Relaxed structures: V15Cr

In V15Cr, every Cr atom was replaced by Mn, Fe, Nb or Ta. Each began in the structure of V15Cr, and the atoms and the lattice relaxed within its symmetry.

V15Cr (Cmmm), relaxed in PBEsol (VASP):
{"group": "Cmmm", "cell": {"a": 5.898, "b": 8.356, "c": 8.325}, "sites": [["Cr", "2d", 0, 0, 0.5], ["V", "2a", 0, 0, 0], ["V", "2b", 0, 0.5, 0], ["V", "2c", 0, 0.5, 0.5], ["V", "4e", 0.25, 0.25, 0], ["V", "4f", 0.25, 0.25, 0.5], ["V", "8n", 0, 0.2511, 0.2492], ["V", "8o", 0.2466, 0, 0.256]]}

V15Mn (Cmmm), relaxed in PBEsol (VASP):
{"group": "Cmmm", "cell": {"a": 5.882, "b": 8.337, "c": 8.309}, "sites": [["Mn", "2d", 0, 0, 0.5], ["V", "2a", 0, 0, 0], ["V", "2b", 0, 0.5, 0], ["V", "2c", 0, 0.5, 0.5], ["V", "4e", 0.25, 0.25, 0], ["V", "4f", 0.25, 0.25, 0.5], ["V", "8n", 0, 0.2513, 0.2493], ["V", "8o", 0.2461, 0, 0.2577]]}

V15Fe (Cmmm), relaxed in PBEsol (VASP):
{"group": "Cmmm", "cell": {"a": 5.876, "b": 8.32, "c": 8.305}, "sites": [["Fe", "2d", 0, 0, 0.5], ["V", "2a", 0, 0, 0], ["V", "2b", 0, 0.5, 0], ["V", "2c", 0, 0.5, 0.5], ["V", "4e", 0.25, 0.25, 0], ["V", "4f", 0.25, 0.25, 0.5], ["V", "8n", 0, 0.2511, 0.25], ["V", "8o", 0.2476, 0, 0.2568]]}

V15Nb (Cmmm), relaxed in PBEsol (VASP):
{"group": "Cmmm", "cell": {"a": 5.967, "b": 8.42, "c": 8.445}, "sites": [["Nb", "2d", 0, 0, 0.5], ["V", "2a", 0, 0, 0], ["V", "2b", 0, 0.5, 0], ["V", "2c", 0, 0.5, 0.5], ["V", "4e", 0.25, 0.25, 0], ["V", "4f", 0.25, 0.25, 0.5], ["V", "8n", 0, 0.2524, 0.2452], ["V", "8o", 0.2463, 0.5, 0.2422]]}

V15Ta (Cmmm), relaxed in PBEsol (VASP):
{"group": "Cmmm", "cell": {"a": 5.969, "b": 8.452, "c": 8.427}, "sites": [["Ta", "2d", 0, 0, 0.5], ["V", "2a", 0, 0, 0], ["V", "2b", 0, 0.5, 0], ["V", "2c", 0, 0.5, 0.5], ["V", "4e", 0.25, 0.25, 0], ["V", "4f", 0.25, 0.25, 0.5], ["V", "8n", 0, 0.2507, 0.2466], ["V", "8o", 0.2449, 0.5, 0.2409]]}
